Relaxed structures: I4/mcm Ta2Ni(110) on P42/nmc ZrO2(001)

3 cells of Ta2Ni(110) on 5 of ZrO2(001), with [1-11] along [110]; the film is strained by +3.2% and −0.9% in the plane and −0.7% along its normal. The learned potential PET-MAD placed the film on the substrate, for up to three pairs of terminations. DFT then relaxed up to 6 Å on each side of the interface, with the rest of the substrate held and the rest of the film rigid, and the same atoms of each slab alone.

The interface (18 Ni, 70 O, 36 Ta and 35 Zr atoms), relaxed in r2SCAN+rVV10:
159
Lattice="3.5958 3.5958 0 -10.7875 7.1917 0 0 0 44.8" pbc="T T F"
O -1.817 3.604 7.195
O 1.779 3.603 7.195
O -9.008 7.199 7.195
O -5.412 7.199 7.195
O -1.817 7.199 7.195
Zr -1.815 1.804 8.143
Zr 1.781 1.804 8.143
Zr -5.411 5.4 8.143
Zr -1.815 5.4 8.143
Zr -5.411 8.995 8.143
O -0.016 1.808 9.08
O -7.208 5.404 9.08
O -3.612 5.404 9.08
O -0.016 5.404 9.08
O -7.208 9 9.08
O -1.815 3.605 9.812
O 1.781 3.605 9.812
O -9.006 7.201 9.812
O -5.41 7.201 9.812
O -1.815 7.201 9.812
Zr -3.615 3.597 10.783
Zr -0.019 3.597 10.783
Zr 3.577 3.597 10.783
Zr -7.211 7.193 10.783
Zr -3.615 7.193 10.783
O -0.006 1.799 11.788
O -7.198 5.395 11.788
O -3.602 5.395 11.788
O -0.007 5.395 11.788
O -7.198 8.991 11.788
O -1.8 3.596 12.393
O 1.796 3.596 12.393
O -8.991 7.192 12.393
O -5.395 7.192 12.393
O -1.799 7.192 12.393
Zr -1.798 1.798 13.402
Zr 1.798 1.798 13.402
Zr -5.394 5.394 13.402
Zr -1.798 5.394 13.402
Zr -5.394 8.99 13.402
O 0 1.798 14.443
O -7.192 5.394 14.443
O -3.596 5.394 14.443
O 0 5.394 14.443
O -7.192 8.99 14.443
O -5.394 3.596 14.962
O -1.798 3.596 14.962
O 1.798 3.596 14.962
O -8.99 7.192 14.962
O -5.394 7.192 14.962
Zr 0 0 16.003
Zr -3.596 3.596 16.003
Zr 0 3.596 16.003
Zr -7.192 7.192 16.003
Zr -3.596 7.192 16.003
O 0 1.798 17.044
O -7.192 5.394 17.044
O -3.596 5.394 17.044
O 0 5.394 17.044
O -7.192 8.99 17.044
O -5.394 3.596 17.562
O -1.798 3.596 17.562
O 1.798 3.596 17.562
O -8.99 7.192 17.562
O -5.394 7.192 17.562
Zr -1.798 1.798 18.603
Zr 1.798 1.798 18.603
Zr -5.394 5.394 18.603
Zr -1.798 5.394 18.603
Zr -5.394 8.99 18.603
O -7.22 5.137 19.537
O 0.017 1.846 19.649
O -3.573 5.422 19.631
O 0.004 5.349 19.65
O -7.212 9.018 19.656
O -5.493 7.09 20.112
O -1.797 3.522 20.202
O 1.812 3.705 20.213
O -1.744 7.146 20.23
O -8.976 7.207 20.233
Zr -3.615 7.119 21.104
Zr 0.001 3.634 21.239
Zr -7.19 7.442 21.222
Zr -0.039 0.272 21.255
Zr -3.545 3.402 21.253
O -7.188 5.464 21.999
O 0.548 1.961 22.212
O -3.801 5.185 22.214
O -0.484 5.301 22.235
O -6.955 9.293 22.25
O -5.366 7.251 22.613
O -1.999 3.305 22.933
O 2.048 3.983 22.935
O -2.352 7.086 22.953
O -8.405 7.401 23.047
Zr -5.562 5.408 23.469
Zr -5.174 9.058 23.528
Zr 2.106 2.123 23.8
Zr -2.087 5.182 23.759
Zr -1.794 1.852 24.633
O 0.374 1.441 24.861
O -4.205 5.067 24.913
O -7.155 5.437 24.899
O -0.37 5.88 24.854
O -6.574 9.429 24.929
Ta -3.615 3.804 26.407
Ta -5.726 5.936 26.448
Ta -7.153 10.703 26.414
Ta 0.907 2.609 26.528
Ta -0.897 4.712 26.519
Ta -5.043 8.565 26.456
Ta -2.925 6.664 27.728
Ta -7.841 7.837 27.727
Ta -1.793 1.858 27.776
Ni -4.739 4.866 28.52
Ni -7.18 5.456 28.535
Ni -6.028 9.639 28.524
Ni 2.389 3.04 28.604
Ni 0.007 3.658 28.642
Ni -2.372 4.271 28.603
Ta -5.382 7.253 29.308
Ta 0.594 1.237 29.365
Ta -0.578 6.075 29.365
Ta -6.179 4.403 30.695
Ta -3.387 5.341 30.728
Ta -8.184 6.506 30.697
Ta -7.382 9.164 30.728
Ta -1.398 3.195 30.754
Ta 1.415 4.117 30.754
Ta 0.607 1.26 32.11
Ta -0.591 6.054 32.11
Ta -5.386 7.253 32.11
Ni 2.407 3.055 32.886
Ni 0.01 3.655 32.898
Ni -2.387 4.254 32.886
Ni -4.784 4.853 32.898
Ni -7.182 5.452 32.886
Ni -5.983 9.648 32.898
Ta -1.785 1.859 33.646
Ta -2.984 6.654 33.646
Ta -7.778 7.853 33.646
Ta 1 2.589 35.021
Ta -3.794 3.787 35.021
Ta -0.987 4.715 35.022
Ta -5.781 5.913 35.022
Ta -10.576 7.112 35.022
Ta -4.993 8.582 35.021
Ta -1.79 1.855 36.353
Ta -2.989 6.649 36.353
Ta -7.783 7.848 36.353
Ni 2.408 3.057 37.223
Ni 0.01 3.655 37.197
Ni -2.387 4.256 37.223
Ni -4.784 4.854 37.197
Ni -7.181 5.454 37.223
Ni -5.983 9.648 37.197
Ta 0.609 1.259 37.639
Ta -0.589 6.054 37.639
Ta -5.384 7.252 37.639

The strained slab of I4/mcm Ta2Ni(110) alone (18 Ni and 36 Ta atoms), relaxed in r2SCAN+rVV10:
54
Lattice="3.5958 3.5958 0 -10.7875 7.1917 0 0 0 25.6" pbc="T T F"
Ta 0.983 2.516 7.227
Ta -3.811 3.714 7.227
Ta -0.982 4.718 7.227
Ta -5.776 5.917 7.227
Ta -10.57 7.115 7.227
Ta -5.011 8.508 7.227
Ta -1.797 1.819 8.248
Ta -2.996 6.613 8.248
Ta -7.79 7.812 8.248
Ni 0.001 3.617 9.247
Ni -4.793 4.816 9.247
Ni -5.992 9.61 9.247
Ni 2.398 3.018 9.274
Ni -2.396 4.216 9.274
Ni -7.191 5.415 9.274
Ta 0.6 1.22 10
Ta -0.598 6.014 10
Ta -5.393 7.213 10
Ta -1.402 3.151 11.405
Ta 1.404 4.082 11.406
Ta -6.196 4.35 11.405
Ta -3.39 5.281 11.406
Ta -8.185 6.48 11.406
Ta -7.395 9.144 11.405
Ta 0.599 1.22 12.785
Ta -0.6 6.015 12.785
Ta -5.394 7.214 12.785
Ni 2.399 3.016 13.56
Ni 0.002 3.615 13.573
Ni -2.396 4.214 13.56
Ni -4.793 4.814 13.573
Ni -7.19 5.413 13.56
Ni -5.991 9.608 13.573
Ta -1.794 1.82 14.32
Ta -2.992 6.614 14.32
Ta -7.787 7.813 14.32
Ta 0.992 2.549 15.696
Ta -3.803 3.748 15.696
Ta -0.995 4.675 15.697
Ta -5.79 5.874 15.697
Ta -10.584 7.073 15.697
Ta -5.001 8.542 15.696
Ta -1.799 1.815 17.027
Ta -2.997 6.609 17.027
Ta -7.792 7.808 17.027
Ni 2.399 3.018 17.897
Ni 0.002 3.616 17.871
Ni -2.395 4.216 17.897
Ni -4.793 4.815 17.871
Ni -7.19 5.415 17.897
Ni -5.991 9.609 17.871
Ta 0.601 1.22 18.314
Ta -0.598 6.014 18.314
Ta -5.392 7.213 18.314

The interface (18 Ni, 70 O, 36 Ta and 35 Zr atoms), relaxed in r2SCAN+rVV10:
159
Lattice="3.5958 3.5958 0 -10.7875 7.1917 0 0 0 44.8" pbc="T T F"
O -1.817 3.604 7.214
O 1.779 3.603 7.214
O -9.008 7.199 7.214
O -5.412 7.199 7.214
O -1.817 7.199 7.214
Zr -1.815 1.804 8.162
Zr 1.781 1.804 8.162
Zr -5.411 5.4 8.162
Zr -1.815 5.4 8.162
Zr -5.411 8.995 8.162
O -0.016 1.808 9.099
O -7.208 5.404 9.099
O -3.612 5.404 9.099
O -0.016 5.404 9.099
O -7.208 9 9.099
O -1.815 3.605 9.831
O 1.781 3.605 9.831
O -9.006 7.201 9.831
O -5.41 7.201 9.831
O -1.815 7.201 9.831
Zr -3.615 3.597 10.802
Zr -0.019 3.597 10.802
Zr 3.577 3.597 10.802
Zr -7.211 7.193 10.802
Zr -3.615 7.193 10.802
O -0.006 1.799 11.807
O -7.198 5.395 11.807
O -3.602 5.395 11.807
O -0.007 5.395 11.807
O -7.198 8.991 11.807
O -1.8 3.596 12.412
O 1.796 3.596 12.412
O -8.991 7.192 12.412
O -5.395 7.192 12.412
O -1.799 7.192 12.412
Zr -1.798 1.798 13.421
Zr 1.798 1.798 13.421
Zr -5.394 5.394 13.421
Zr -1.798 5.394 13.421
Zr -5.394 8.99 13.421
O 0 1.798 14.462
O -7.192 5.394 14.462
O -3.596 5.394 14.462
O 0 5.394 14.462
O -7.192 8.99 14.462
O -5.394 3.596 14.981
O -1.798 3.596 14.981
O 1.798 3.596 14.981
O -8.99 7.192 14.981
O -5.394 7.192 14.981
Zr 0 0 16.022
Zr -3.596 3.596 16.022
Zr 0 3.596 16.022
Zr -7.192 7.192 16.022
Zr -3.596 7.192 16.022
O 0 1.798 17.063
O -7.192 5.394 17.063
O -3.596 5.394 17.063
O 0 5.394 17.063
O -7.192 8.99 17.063
O -5.394 3.596 17.581
O -1.798 3.596 17.581
O 1.798 3.596 17.581
O -8.99 7.192 17.581
O -5.394 7.192 17.581
Zr -1.798 1.798 18.622
Zr 1.798 1.798 18.622
Zr -5.394 5.394 18.622
Zr -1.798 5.394 18.622
Zr -5.394 8.99 18.622
O 0.013 1.9 19.647
O -7.171 5.489 19.632
O -3.587 5.469 19.63
O -7.23 8.851 19.602
O -0.021 5.364 19.66
O -1.848 3.567 20.206
O -9.054 7.138 20.211
O -5.35 7.245 20.219
O -5.357 3.623 20.257
O 1.862 3.764 20.278
Zr -7.2 7.202 21.143
Zr -0.046 3.669 21.185
Zr -3.563 7.063 21.245
Zr 0.034 0.281 21.326
Zr -3.573 3.49 21.309
O 0.632 2.041 22.102
O -7.29 5.345 22.184
O -3.476 5.278 22.201
O -7.11 9.105 22.151
O -0.192 5.336 22.294
O -5.468 7.028 22.83
O -8.793 7.318 22.903
O -1.783 3.42 22.954
O -2.04 7.187 22.991
O 2.343 3.924 23.137
Zr -5.425 8.985 23.43
Zr -8.71 9.198 23.801
Zr -1.944 5.275 23.866
Zr -5.743 5.321 23.988
Zr -1.855 1.872 24.404
O 0.228 2.388 24.552
O -3.86 5.122 24.703
O -0.205 5.974 24.761
O -7.621 5.23 24.903
O -6.832 8.867 24.903
Ta -4.056 3.767 26.258
Ta 0.494 2.613 26.488
Ta -5.396 8.615 26.496
Ni -7.872 9.154 26.83
Ni -6.482 4.415 26.941
Ni 2.266 4.381 26.91
Ni -1.776 3.252 26.979
Ni -2.339 5.627 26.966
Ni -7.184 6.791 27.067
Ta -0.007 5.033 27.93
Ta -4.74 6.238 27.857
Ta -9.668 7.365 27.86
Ta -1.954 7.023 29.106
Ta -0.754 2.168 29.214
Ta 1.928 2.945 29.16
Ta -2.87 4.204 29.182
Ta -7.675 5.377 29.185
Ta -6.738 8.176 29.158
Ta -0.016 4.998 30.598
Ta -4.798 6.188 30.57
Ta -9.608 7.383 30.576
Ni -1.81 3.194 31.346
Ni -3.009 7.988 31.346
Ni -7.804 9.187 31.346
Ni 2.385 4.393 31.359
Ni -2.409 5.591 31.359
Ni -7.204 6.79 31.359
Ta 0.589 2.594 32.133
Ta -4.205 3.793 32.133
Ta -5.404 8.587 32.133
Ta -2.284 1.785 33.475
Ta -1.336 4.599 33.474
Ta -6.131 5.798 33.474
Ta -3.483 6.579 33.475
Ta -8.277 7.778 33.475
Ta -7.33 10.592 33.474
Ta 0.588 2.595 34.907
Ta -4.207 3.794 34.907
Ta -5.406 8.589 34.907
Ni -1.81 3.193 35.615
Ni 2.386 4.392 35.605
Ni -2.409 5.59 35.605
Ni -7.203 6.789 35.605
Ni -3.009 7.987 35.615
Ni -7.803 9.186 35.615
Ta -0.011 4.993 36.638
Ta -4.806 6.191 36.638
Ta -9.6 7.39 36.638
Ta -0.693 2.219 37.628
Ta 1.869 2.974 37.626
Ta -2.926 4.172 37.626
Ta -7.72 5.371 37.626
Ta -1.892 7.013 37.628
Ta -6.686 8.212 37.628

The strained slab of I4/mcm Ta2Ni(110) alone (18 Ni and 36 Ta atoms), relaxed in r2SCAN+rVV10:
54
Lattice="3.5958 3.5958 0 -10.7875 7.1917 0 0 0 25.6" pbc="T T F"
Ta 0.573 2.56 7.217
Ta -4.222 3.758 7.217
Ta -5.421 8.553 7.217
Ni -1.825 3.159 7.678
Ni 2.37 4.357 7.653
Ni -2.424 5.556 7.653
Ni -7.219 6.755 7.653
Ni -3.023 7.953 7.678
Ni -7.818 9.152 7.678
Ta -0.027 4.957 8.548
Ta -4.822 6.155 8.548
Ta -9.616 7.354 8.548
Ta -0.759 2.164 9.864
Ta 1.904 2.955 9.864
Ta -2.891 4.153 9.864
Ta -7.685 5.352 9.864
Ta -1.958 6.958 9.864
Ta -6.752 8.157 9.864
Ta -0.027 4.956 11.27
Ta -4.822 6.155 11.27
Ta -9.616 7.354 11.27
Ni -1.825 3.159 12.033
Ni 2.37 4.358 12.045
Ni -2.424 5.556 12.045
Ni -7.219 6.755 12.045
Ni -3.024 7.953 12.033
Ni -7.818 9.152 12.033
Ta 0.575 2.559 12.82
Ta -4.22 3.758 12.82
Ta -5.419 8.552 12.82
Ta -2.299 1.75 14.162
Ta -1.351 4.564 14.161
Ta -6.146 5.763 14.161
Ta -3.497 6.544 14.162
Ta -8.292 7.743 14.162
Ta -7.344 10.557 14.161
Ta 0.573 2.561 15.593
Ta -4.222 3.759 15.593
Ta -5.42 8.554 15.593
Ni -1.825 3.158 16.302
Ni 2.371 4.357 16.292
Ni -2.424 5.556 16.292
Ni -7.218 6.754 16.292
Ni -3.024 7.952 16.302
Ni -7.818 9.151 16.302
Ta -0.026 4.958 17.324
Ta -4.82 6.157 17.324
Ta -9.615 7.355 17.324
Ta -0.708 2.184 18.314
Ta 1.854 2.939 18.313
Ta -2.941 4.137 18.313
Ta -7.735 5.336 18.313
Ta -1.907 6.979 18.314
Ta -6.701 8.177 18.314

The interface (18 Ni, 70 O, 36 Ta and 35 Zr atoms), relaxed in r2SCAN+rVV10:
159
Lattice="3.5958 3.5958 0 -10.7875 7.1917 0 0 0 44.8" pbc="T T F"
O -1.817 3.604 7.031
O 1.779 3.603 7.031
O -9.008 7.199 7.031
O -5.412 7.199 7.031
O -1.817 7.199 7.031
Zr -1.815 1.804 7.978
Zr 1.781 1.804 7.978
Zr -5.411 5.4 7.978
Zr -1.815 5.4 7.978
Zr -5.411 8.995 7.978
O -0.016 1.808 8.916
O -7.208 5.404 8.916
O -3.612 5.404 8.916
O -0.016 5.404 8.916
O -7.208 9 8.916
O -1.815 3.605 9.648
O 1.781 3.605 9.648
O -9.006 7.201 9.648
O -5.41 7.201 9.648
O -1.815 7.201 9.648
Zr -3.615 3.597 10.618
Zr -0.019 3.597 10.618
Zr 3.577 3.597 10.618
Zr -7.211 7.193 10.618
Zr -3.615 7.193 10.618
O -0.006 1.799 11.623
O -7.198 5.395 11.623
O -3.602 5.395 11.623
O -0.007 5.395 11.623
O -7.198 8.991 11.623
O -1.8 3.596 12.228
O 1.796 3.596 12.228
O -8.991 7.192 12.228
O -5.395 7.192 12.228
O -1.799 7.192 12.228
Zr -1.798 1.798 13.238
Zr 1.798 1.798 13.238
Zr -5.394 5.394 13.238
Zr -1.798 5.394 13.238
Zr -5.394 8.99 13.238
O 0 1.798 14.278
O -7.192 5.394 14.278
O -3.596 5.394 14.278
O 0 5.394 14.278
O -7.192 8.99 14.278
O -5.394 3.596 14.797
O -1.798 3.596 14.797
O 1.798 3.596 14.797
O -8.99 7.192 14.797
O -5.394 7.192 14.797
Zr 0 0 15.838
Zr -3.596 3.596 15.838
Zr 0 3.596 15.838
Zr -7.192 7.192 15.838
Zr -3.596 7.192 15.838
O 0 1.798 16.879
O -7.192 5.394 16.879
O -3.596 5.394 16.879
O 0 5.394 16.879
O -7.192 8.99 16.879
O -5.394 3.596 17.398
O -1.798 3.596 17.398
O 1.798 3.596 17.398
O -8.99 7.192 17.398
O -5.394 7.192 17.398
Zr -1.798 1.798 18.439
Zr 1.798 1.798 18.439
Zr -5.394 5.394 18.439
Zr -1.798 5.394 18.439
Zr -5.394 8.99 18.439
O -7.207 5.296 19.408
O -3.585 5.437 19.449
O -0.001 1.773 19.482
O 0.016 5.417 19.483
O -7.202 9.017 19.508
O -5.363 3.607 19.997
O -8.977 7.208 20.029
O -5.441 7.178 19.972
O -1.782 3.606 20.052
O 1.765 3.569 20.059
Zr -0.016 0.063 21.018
Zr -3.612 7.218 20.951
Zr -3.588 3.533 21.052
Zr -0.011 3.529 21.144
Zr -7.185 7.373 21.083
O -7.193 5.481 21.921
O -3.603 5.397 21.991
O -0.292 1.728 22.09
O -0.024 5.337 22.118
O -7.013 9.168 22.154
O -5.382 7.249 22.54
O -1.806 7.192 22.572
O -1.883 3.574 22.739
O -8.767 7.434 22.689
O 1.648 3.453 22.774
Zr -5.417 5.438 23.42
Zr -5.273 9.142 23.487
Zr -1.876 5.389 23.552
Zr -1.805 1.684 23.726
Zr -8.72 9.049 24.047
O -7.164 4.901 24.347
O -3.714 5.367 24.555
O -0.02 2.388 24.665
O -0.092 5.827 24.681
O -6.767 8.386 24.799
Ni -0.269 4.075 25.795
Ni -6.339 10.195 25.776
Ni 2.12 3.581 26.048
Ni -7.406 5.731 25.987
Ni -2.684 4.886 26.107
Ni -4.944 5.426 26.136
Ta 0.206 1.715 26.587
Ta -6.075 7.778 26.645
Ta -0.61 6.374 26.651
Ta -8.555 6.914 28.005
Ta -1.663 3.68 28.061
Ta 1.084 4.581 28.131
Ta -6.418 4.909 28.117
Ta -7.745 9.6 28.128
Ta -3.645 5.839 28.246
Ta 0.284 1.686 29.44
Ta -5.735 7.717 29.449
Ta -0.864 6.496 29.457
Ni 2.084 3.49 30.244
Ni -7.51 5.903 30.223
Ni -0.304 4.087 30.269
Ni -2.679 4.698 30.257
Ni -5.092 5.306 30.276
Ni -6.3 10.106 30.252
Ta -2.104 2.301 31.037
Ta -3.302 7.096 31.037
Ta -8.097 8.294 31.037
Ta -0.1 0.365 32.421
Ta 0.684 3.037 32.421
Ta -4.111 4.235 32.421
Ta -1.299 5.16 32.421
Ta -6.093 6.359 32.421
Ta -5.309 9.03 32.421
Ta -2.103 2.302 33.764
Ta -3.301 7.097 33.764
Ta -8.096 8.296 33.764
Ni 2.09 3.498 34.59
Ni -0.307 4.098 34.579
Ni -2.705 4.696 34.59
Ni -5.102 5.297 34.579
Ni -7.499 5.895 34.59
Ni -6.3 10.091 34.579
Ta 0.293 1.699 35.313
Ta -0.906 6.494 35.313
Ta -5.7 7.692 35.313
Ta -1.711 3.652 36.718
Ta 1.092 4.542 36.719
Ta -6.505 4.851 36.718
Ta -3.702 5.74 36.719
Ta -8.497 6.939 36.719
Ta -7.704 9.645 36.718
Ta 0.286 1.698 37.838
Ta -0.912 6.492 37.838
Ta -5.707 7.691 37.838

The strained slab of I4/mcm Ta2Ni(110) alone (18 Ni and 36 Ta atoms), relaxed in r2SCAN+rVV10:
54
Lattice="3.5958 3.5958 0 -10.7875 7.1917 0 0 0 25.6" pbc="T T F"
Ni 2.083 3.563 6.916
Ni -0.315 4.16 6.883
Ni -2.712 4.761 6.916
Ni -5.11 5.359 6.882
Ni -7.506 5.96 6.916
Ni -6.308 10.153 6.882
Ta 0.29 1.762 7.659
Ta -0.91 6.558 7.659
Ta -5.703 7.756 7.659
Ta -1.71 3.688 8.964
Ta 1.085 4.632 8.963
Ta -6.505 4.887 8.964
Ta -3.71 5.83 8.963
Ta -8.504 7.029 8.964
Ta -7.704 9.681 8.963
Ta 0.287 1.763 10.327
Ta -0.911 6.557 10.327
Ta -5.706 7.756 10.327
Ni 2.085 3.561 11.092
Ni -0.312 4.16 11.114
Ni -2.71 4.759 11.092
Ni -5.107 5.359 11.114
Ni -7.504 5.958 11.092
Ni -6.305 10.153 11.114
Ta -2.11 2.362 11.884
Ta -3.308 7.157 11.884
Ta -8.103 8.355 11.884
Ta -0.106 0.426 13.268
Ta 0.678 3.098 13.269
Ta -4.117 4.296 13.269
Ta -1.305 5.221 13.268
Ta -6.099 6.419 13.268
Ta -5.315 9.091 13.269
Ta -2.109 2.363 14.612
Ta -3.307 7.158 14.612
Ta -8.102 8.356 14.612
Ni 2.083 3.559 15.438
Ni -0.313 4.159 15.427
Ni -2.711 4.757 15.438
Ni -5.108 5.358 15.427
Ni -7.505 5.956 15.438
Ni -6.306 10.152 15.427
Ta 0.287 1.76 16.161
Ta -0.912 6.555 16.161
Ta -5.706 7.753 16.161
Ta -1.717 3.713 17.566
Ta 1.086 4.603 17.567
Ta -6.511 4.912 17.566
Ta -3.708 5.801 17.567
Ta -8.503 7 17.567
Ta -7.71 9.706 17.566
Ta 0.28 1.759 18.686
Ta -0.918 6.553 18.686
Ta -5.713 7.752 18.686
